Relaxed surfaces of AlN3Ti2 (P4/nmm)

Miller indices refer to the conventional cell with roughly a = 3.0 Å, c = 12.5 Å. A slab's termination, or an adsorbate's site, needn't be the most stable one. Unless it was free, the lattice is the bulk crystal's, which may come from another functional.

A (001) slab (2 Al, 6 N and 4 Ti atoms), relaxed in r2SCAN with the first 6 atoms held:
12
Lattice="2.9528 0 0 0 2.9528 0 0 0 25.2398" pbc="T T F"
Al 0.738 0.738 6.141
N 2.215 2.215 6.069
N 0.738 0.738 8.086
Al 2.215 2.215 8.083
N 2.215 2.215 10.119
Ti 0.738 0.738 10.245
N 0.738 0.738 12.321
Ti 2.215 2.215 12.31
Ti 0.738 0.738 14.433
N 2.215 2.215 14.453
Ti 2.215 2.215 16.464
N 0.738 0.738 16.627

A (001) slab with H added as an adsorbate (10 Al, 1 H, 30 N and 20 Ti atoms), relaxed in r2SCAN with the first 30 atoms held:
61
Lattice="2.9528 5.9056 0 -5.9056 2.9528 0 0 0 25.2398" pbc="T T F"
N -3.691 2.215 6.069
N -0.738 2.215 6.069
Al -5.167 3.691 6.141
Al -2.215 3.691 6.141
Al 0.738 3.691 6.141
N -3.691 5.167 6.069
N -0.738 5.167 6.069
N 2.215 5.167 6.069
Al -2.215 6.644 6.141
Al 0.738 6.644 6.141
Al -3.691 2.215 8.083
Al -0.738 2.215 8.083
N -5.167 3.691 8.086
N -2.215 3.691 8.086
N 0.738 3.691 8.086
Al -3.691 5.167 8.083
Al -0.738 5.167 8.083
Al 2.215 5.167 8.083
N -2.215 6.644 8.086
N 0.738 6.644 8.086
N -3.691 2.215 10.119
N -0.738 2.215 10.119
N -3.691 5.167 10.119
N -0.738 5.167 10.119
N 2.215 5.167 10.119
Ti -5.167 3.691 10.245
Ti -2.215 3.691 10.245
Ti 0.738 3.691 10.245
Ti -2.215 6.644 10.245
Ti 0.738 6.644 10.245
Ti -3.69 2.214 12.319
Ti -0.739 2.214 12.319
N -5.166 3.69 12.318
N -2.214 3.692 12.318
N 0.738 3.69 12.318
Ti -3.691 5.167 12.278
Ti -0.738 5.168 12.319
Ti 2.214 5.168 12.319
N -2.216 6.644 12.318
N 0.738 6.644 12.318
Ti -5.136 3.712 14.426
Ti -2.236 3.722 14.426
Ti 0.759 3.66 14.426
N -3.691 5.167 14.437
Ti -2.246 6.623 14.426
Ti 0.738 6.644 14.434
N -3.693 2.208 14.458
N -0.745 2.217 14.458
N -0.731 5.165 14.458
N 2.217 5.174 14.458
Ti -3.688 2.222 16.465
Ti -0.731 2.212 16.465
Ti -0.746 5.17 16.465
Ti 2.212 5.16 16.465
N -5.172 3.683 16.593
N -2.206 3.687 16.593
N 0.73 3.695 16.593
N 0.738 6.644 16.619
N -2.21 6.652 16.593
Ti -3.691 5.167 16.725
H -3.691 5.167 18.469

A (001) slab with H added as an adsorbate (10 Al, 1 H, 30 N and 20 Ti atoms), relaxed in r2SCAN with the first 30 atoms held:
61
Lattice="2.9528 5.9056 0 -5.9056 2.9528 0 0 0 25.2398" pbc="T T F"
N -5.167 3.691 6.107
N -2.215 3.691 6.107
N 0.738 3.691 6.107
N -2.215 6.644 6.107
N 0.738 6.644 6.107
Ti -3.691 2.215 6.271
Ti -0.738 2.215 6.271
Ti -3.691 5.167 6.271
Ti -0.738 5.167 6.271
Ti 2.215 5.167 6.271
N -3.691 2.215 8.281
N -0.738 2.215 8.281
Ti -5.167 3.691 8.302
Ti -2.215 3.691 8.302
Ti 0.738 3.691 8.302
N -3.691 5.167 8.281
N -0.738 5.167 8.281
N 2.215 5.167 8.281
Ti -2.215 6.644 8.302
Ti 0.738 6.644 8.302
Ti -3.691 2.215 10.421
Ti -0.738 2.215 10.421
N -5.167 3.691 10.415
N -2.215 3.691 10.415
N 0.738 3.691 10.415
Ti -3.691 5.167 10.421
Ti -0.738 5.167 10.421
Ti 2.215 5.167 10.421
N -2.215 6.644 10.415
N 0.738 6.644 10.415
Ti -5.187 3.68 12.458
Ti -2.204 3.671 12.458
Ti 0.727 3.711 12.458
Ti 0.738 6.644 12.476
Ti -2.194 6.655 12.458
N -3.692 2.221 12.647
N -0.732 2.216 12.647
N -3.691 5.167 12.581
N -0.744 5.166 12.647
N 2.216 5.161 12.647
Al -3.691 5.167 14.484
Al -3.674 2.245 14.637
Al -0.708 2.197 14.637
Al 2.197 5.137 14.637
Al -0.769 5.185 14.637
N 0.771 3.649 14.715
N -5.126 3.724 14.715
N -2.248 3.733 14.715
N -2.256 6.611 14.715
N 0.738 6.644 14.691
Al -5.234 3.644 16.614
Al -2.167 3.625 16.614
Al 0.691 3.757 16.614
Al 0.738 6.644 16.603
Al -2.148 6.691 16.614
N -3.69 2.216 16.708
N -0.736 2.214 16.708
N -0.74 5.168 16.708
N 2.214 5.166 16.708
N -3.691 5.167 17.023
H -3.691 5.167 18.049
